Relaxed structures: Fd-3m LiZn(100) on P42/mnm ZnF2(100)

3 cells of LiZn(100) on 4 of ZnF2(100), with [001] along [001]; the film is strained by +3.1% and +2.8% in the plane and −3.1% along its normal. The learned potential PET-MAD placed the film on the substrate, for up to three pairs of terminations. DFT then relaxed up to 6 Å on each side of the interface, with the rest of the substrate held and the rest of the film rigid, and the same atoms of each slab alone.

The interface (64 F, 24 Li and 56 Zn atoms), relaxed in r2SCAN+rVV10:
144
Lattice="-6.264 0 0 -3.132 -9.3659 0 0 0 43.2" pbc="T T F"
F -6.267 -7.641 6.509
F -3.135 -7.641 6.509
F -6.267 -2.958 6.509
F -3.135 -2.958 6.509
Zn -7.832 -7.06 7.482
Zn -4.7 -7.06 7.482
Zn -4.7 -2.377 7.482
Zn -1.568 -2.377 7.482
F -6.265 -5.996 8.359
F -3.133 -5.996 8.359
F -6.265 -1.313 8.359
F -3.133 -1.313 8.359
F -7.829 -8.393 8.972
F -4.697 -8.393 8.972
F -4.697 -3.709 8.972
F -1.565 -3.709 8.972
Zn -6.263 -9.36 9.857
Zn -3.131 -9.36 9.857
Zn -6.263 -4.677 9.857
Zn -3.131 -4.677 9.857
F -7.829 -5.619 10.761
F -4.696 -5.619 10.761
F -4.696 -0.935 10.761
F -1.564 -0.935 10.761
F -6.264 -7.956 11.295
F -3.132 -7.956 11.295
F -6.264 -3.273 11.295
F -3.132 -3.273 11.295
Zn -7.83 -7.024 12.202
Zn -4.698 -7.024 12.202
Zn -4.698 -2.341 12.202
Zn -1.566 -2.341 12.202
F -6.264 -6.101 13.125
F -3.132 -6.101 13.125
F -6.264 -1.418 13.125
F -3.132 -1.418 13.125
F -7.83 -8.443 13.62
F -4.698 -8.443 13.62
F -4.698 -3.76 13.62
F -1.566 -3.76 13.62
Zn -6.264 -4.683 14.543
Zn -3.132 -4.683 14.543
Zn -3.132 0 14.543
Zn 0 0 14.543
F -7.83 -5.606 15.467
F -4.698 -5.606 15.467
F -4.698 -0.923 15.467
F -1.566 -0.923 15.467
F -6.264 -7.948 15.961
F -3.132 -7.948 15.961
F -6.264 -3.265 15.961
F -3.132 -3.265 15.961
Zn -7.83 -7.024 16.885
Zn -4.698 -7.024 16.885
Zn -4.698 -2.341 16.885
Zn -1.566 -2.341 16.885
F -6.264 -6.101 17.808
F -3.132 -6.101 17.808
F -6.264 -1.418 17.808
F -3.132 -1.418 17.808
F -7.83 -8.443 18.303
F -4.698 -8.443 18.303
F -4.698 -3.76 18.303
F -1.566 -3.76 18.303
Zn -6.264 -4.683 19.226
Zn -3.132 -4.683 19.226
Zn -3.132 0 19.226
Zn 0 0 19.226
F -7.839 -5.595 20.147
F -4.715 -0.906 20.132
F -4.67 -5.582 20.154
F -1.588 -0.893 20.187
F -6.192 -7.891 20.599
F -6.424 -3.236 20.598
F -3.201 -3.213 20.585
F -3.058 -7.992 20.763
Zn -4.824 -2.377 21.451
Zn -7.678 -6.947 21.569
Zn -4.583 -6.949 21.587
Zn -1.706 -2.324 21.618
F -6.36 -1.357 22.44
F -6.092 -6.04 22.479
F -3.369 -1.39 22.582
F -2.93 -6.204 22.698
F -4.988 -3.641 22.909
F -4.769 -8.397 22.987
F -7.59 -8.303 23.056
F -2.045 -3.467 23.155
Zn -9.271 -9.073 23.397
Li -3.694 -2.876 23.971
Zn -5.825 -4.882 24.231
Zn -3.014 -0.017 24.242
Zn -1.977 -5.135 24.362
F -3.834 -4.671 24.889
F -3.443 -9.298 25.222
F -4.933 -2.356 25.431
F -2.265 -6.731 25.733
Li -6.912 -7.492 26.134
Li -6.406 -1.51 26.145
Zn -6.854 -4.351 26.521
Li -4.209 -3.742 26.46
Zn -3.547 -0.987 26.467
Zn -3.899 -7.738 26.635
Li -2.314 -5.909 27.577
Zn -2.082 -2.726 27.721
Zn -5.321 -5.981 27.79
Li -5.374 -9.087 28.14
Zn -8.315 -9.023 28.058
Li -6.713 -4.237 29.107
Li -3.866 -1.546 29.13
Zn -3.744 -4.324 29.204
Zn -6.917 -7.322 29.332
Zn -0.495 -1.32 29.26
Li -3.709 -7.424 29.376
Li -8.388 -9.063 30.814
Zn -5.341 -9.051 30.799
Li -5.285 -5.847 30.797
Zn -2.155 -5.825 30.783
Li -2.15 -2.791 30.751
Zn -5.301 -2.796 30.859
Li -6.862 -7.456 32.295
Zn -3.729 -7.458 32.278
Zn -6.861 -4.336 32.278
Li -3.73 -4.334 32.295
Zn -3.729 -1.214 32.278
Li -0.598 -1.212 32.295
Li -5.298 -9.015 33.663
Li -2.166 -5.893 33.663
Li -5.298 -2.771 33.663
Zn -8.427 -9.017 33.77
Zn -5.295 -5.895 33.77
Zn -2.163 -2.773 33.77
Li -3.73 -7.455 35.124
Li -6.862 -4.333 35.124
Li -3.73 -1.211 35.124
Zn -6.865 -7.453 35.236
Zn -3.733 -4.331 35.236
Zn -0.601 -1.21 35.236
Zn -5.299 -9.013 36.438
Zn -2.167 -5.891 36.438
Zn -5.299 -2.769 36.438
Li -8.433 -9.016 36.881
Li -5.301 -5.894 36.881
Li -2.169 -2.772 36.881

The strained slab of Fd-3m LiZn(100) alone (24 Li and 24 Zn atoms), relaxed in r2SCAN+rVV10:
48
Lattice="-6.264 0 0 -3.132 -9.3659 0 0 0 24" pbc="T T F"
Li -6.867 -7.025 6.551
Li -3.735 -3.903 6.551
Li -0.603 -0.781 6.551
Zn -3.734 -7.026 7.025
Zn -6.866 -3.904 7.025
Zn -3.734 -0.782 7.025
Zn -8.432 -8.587 8.233
Zn -5.3 -5.465 8.233
Zn -2.168 -2.343 8.233
Li -5.3 -8.587 8.358
Li -2.168 -5.465 8.358
Li -5.3 -2.343 8.358
Zn -6.866 -7.026 9.744
Zn -3.734 -3.904 9.744
Zn -0.602 -0.782 9.744
Li -3.734 -7.026 9.834
Li -6.866 -3.904 9.834
Li -3.734 -0.782 9.834
Li -8.431 -8.588 11.243
Li -5.299 -5.466 11.243
Li -2.167 -2.344 11.243
Zn -5.3 -8.587 11.262
Zn -2.168 -5.465 11.262
Zn -5.3 -2.343 11.262
Li -6.866 -7.026 12.738
Zn -3.733 -7.028 12.722
Zn -6.865 -3.906 12.722
Li -3.734 -3.904 12.738
Zn -3.733 -0.784 12.722
Li -0.602 -0.782 12.738
Li -5.302 -8.585 14.107
Li -2.17 -5.463 14.107
Li -5.302 -2.341 14.107
Zn -8.431 -8.587 14.214
Zn -5.299 -5.465 14.214
Zn -2.167 -2.343 14.214
Li -3.734 -7.025 15.568
Li -6.866 -3.903 15.568
Li -3.734 -0.781 15.568
Zn -6.869 -7.024 15.679
Zn -3.737 -3.901 15.679
Zn -0.605 -0.78 15.679
Zn -5.303 -8.584 16.882
Zn -2.171 -5.462 16.882
Zn -5.303 -2.34 16.882
Li -8.437 -8.586 17.325
Li -5.305 -5.464 17.325
Li -2.173 -2.342 17.325
